Relaxed surfaces of GaP (P63mc)

Miller indices refer to the conventional cell with roughly a = 3.9 Å, c = 6.4 Å. A slab's termination, or an adsorbate's site, needn't be the most stable one. Unless it was free, the lattice is the bulk crystal's, which may come from another functional.

A (10-10) slab with H added as an adsorbate (Ga12HP12, net moment 1 μB), relaxed in r2SCAN with the first 12 atoms held:
25
Lattice="3.8435 6.3342 0 -3.8435 6.3342 0 0 0 21.7067" pbc="T T F"
P -1.922 8.744 5.526
P 1.922 8.744 5.526
Ga -1.922 6.604 6.203
Ga 1.922 6.604 6.203
Ga 0 3.037 6.735
Ga 0 9.371 6.735
P 0 5.452 6.824
P 0 11.786 6.824
P 0 2.316 9.019
P 0 8.65 9.019
Ga 0 6.278 9.093
Ga 0 12.612 9.093
Ga -1.93 9.424 10.137
Ga 1.93 9.423 10.137
P -1.92 5.466 10.18
P 1.92 5.467 10.183
Ga -1.996 6.254 12.416
Ga 1.994 6.254 12.421
P -1.96 8.629 12.388
P 1.959 8.628 12.388
Ga 0 9.705 12.98
P -0.004 5.464 13.406
Ga 0 3.093 13.608
P 0.001 11.864 13.674
H -0.012 5.971 14.727

A (10-10) slab with H added as an adsorbate (Ga12HP12, net moment 1 μB), relaxed in r2SCAN with the first 12 atoms held:
25
Lattice="3.8435 6.3342 0 -3.8435 6.3342 0 0 0 21.7067" pbc="T T F"
P -1.922 8.744 5.526
P 1.922 8.744 5.526
Ga -1.922 6.604 6.203
Ga 1.922 6.604 6.203
Ga 0 3.037 6.735
Ga 0 9.371 6.735
P 0 5.452 6.824
P 0 11.786 6.824
P 0 2.316 9.019
P 0 8.65 9.019
Ga 0 6.278 9.093
Ga 0 12.612 9.093
Ga -1.931 9.423 10.138
Ga 1.932 9.423 10.139
P -1.921 5.465 10.176
P 1.921 5.465 10.176
Ga -2.004 6.255 12.424
Ga 2.003 6.256 12.425
P -1.97 8.632 12.385
P 1.968 8.631 12.384
Ga 0 9.688 12.985
P -0.001 5.434 13.296
Ga -0.002 3.121 13.603
P 0 11.848 13.672
H -0.003 2.627 15.067
